Relaxed surfaces of CdSnO3 (R-3)

Miller indices refer to the conventional cell with roughly a = 5.5 Å, c = 15.0 Å. A slab's termination, or an adsorbate's site, needn't be the most stable one. Unless it was free, the lattice is the bulk crystal's, which may come from another functional.

A (11-20) slab (8 Cd, 24 O and 8 Sn atoms), relaxed in r2SCAN+rVV10 with the first 16 atoms held:
40
Lattice="5.891 0 0 0.8126 7.9975 0 0 0 24.8025" pbc="T T F"
O 0.918 0.697 10.35
Sn 4.884 1.231 11.034
Cd 1.668 2.93 11.034
Cd 5.036 5.068 11.034
Sn 1.82 6.767 11.034
O 5.786 7.3 11.718
O 1.404 4.923 11.975
O 3.308 1.925 12.143
O 5.935 2.074 12.66
O 2.76 7.073 12.827
O 4.27 4.696 13.084
Cd 1.684 1.069 13.769
Sn 4.359 2.768 13.769
Sn 2.344 5.229 13.769
Cd 5.02 6.928 13.769
O 2.434 3.301 14.453
O 5.495 1.389 7.362
O 3.188 7.11 7.404
O 4.469 4.603 7.623
Cd 5.302 7.311 8.08
Cd 1.568 0.975 8.245
Sn 4.433 2.748 8.344
Sn 2.715 5.389 8.318
O 2.412 3.349 8.743
O 0.936 6.087 9.175
O 3.73 1.029 9.365
O 5.358 3.081 10.127
O 3.447 6.063 10.073
O 3.885 0.918 14.676
O 0.718 5.933 14.73
O 5.513 2.97 15.437
O 3.228 5.909 15.628
O 0.94 0.649 16.059
Sn 4.81 1.25 16.459
Sn 1.449 6.607 16.485
Cd 1.784 3.023 16.558
Cd 4.753 4.685 16.723
O 5.586 7.393 17.18
O 3.748 2.609 17.44
O 0.977 4.887 17.399

A (11-20) slab (12 Cd, 36 O and 12 Sn atoms), relaxed in r2SCAN+rVV10 with the first 22 atoms held:
60
Lattice="5.891 0 0 0.8126 7.9975 0 0 0 30.2721" pbc="T T F"
O 3.308 1.925 12.143
O 5.935 2.074 12.66
O 2.76 7.073 12.827
O 4.27 4.696 13.084
Cd 1.684 1.069 13.769
Sn 4.359 2.768 13.769
Sn 2.344 5.229 13.769
Cd 5.02 6.928 13.769
O 2.434 3.301 14.453
O 3.943 0.924 14.71
O 0.769 5.924 14.878
O 3.396 6.073 15.394
O 5.299 3.075 15.562
O 0.918 0.697 15.819
Sn 4.884 1.231 16.503
Cd 1.668 2.93 16.503
Cd 5.036 5.068 16.503
Sn 1.82 6.767 16.503
O 5.786 7.3 17.188
O 1.404 4.923 17.445
O 3.308 1.925 17.613
O 5.935 2.074 18.129
O 5.565 1.351 7.367
O 3.307 7.093 7.391
O 4.572 4.569 7.611
Cd 5.399 7.306 8.089
Cd 1.632 0.916 8.236
Sn 4.514 2.72 8.344
Sn 2.839 5.378 8.313
O 2.486 3.337 8.684
O 1.056 6.094 9.135
O 3.771 1.022 9.379
O 5.41 3.053 10.131
O 3.55 6.02 10.09
O 0.929 0.7 10.357
Cd 1.781 2.894 10.851
Sn 1.893 6.763 11.001
Sn 4.906 1.21 11.076
Cd 5.177 5.033 11.091
O 5.85 7.259 11.704
O 1.466 4.891 11.901
O 2.699 7.105 18.371
O 4.206 4.737 18.568
Sn 4.336 2.789 19.196
Cd 4.878 6.964 19.181
Sn 2.271 5.234 19.271
Cd 1.571 1.105 19.421
O 2.423 3.298 19.915
O 3.833 0.946 20.141
O 0.614 5.976 20.182
O 5.472 2.977 20.893
O 3.109 5.902 21.137
O 0.866 0.662 21.588
Sn 4.728 1.279 21.928
Cd 1.72 3.082 22.036
Sn 1.325 6.618 21.959
Cd 4.656 4.691 22.183
O 5.483 7.428 22.661
O 3.678 2.647 22.905
O 0.857 4.903 22.881
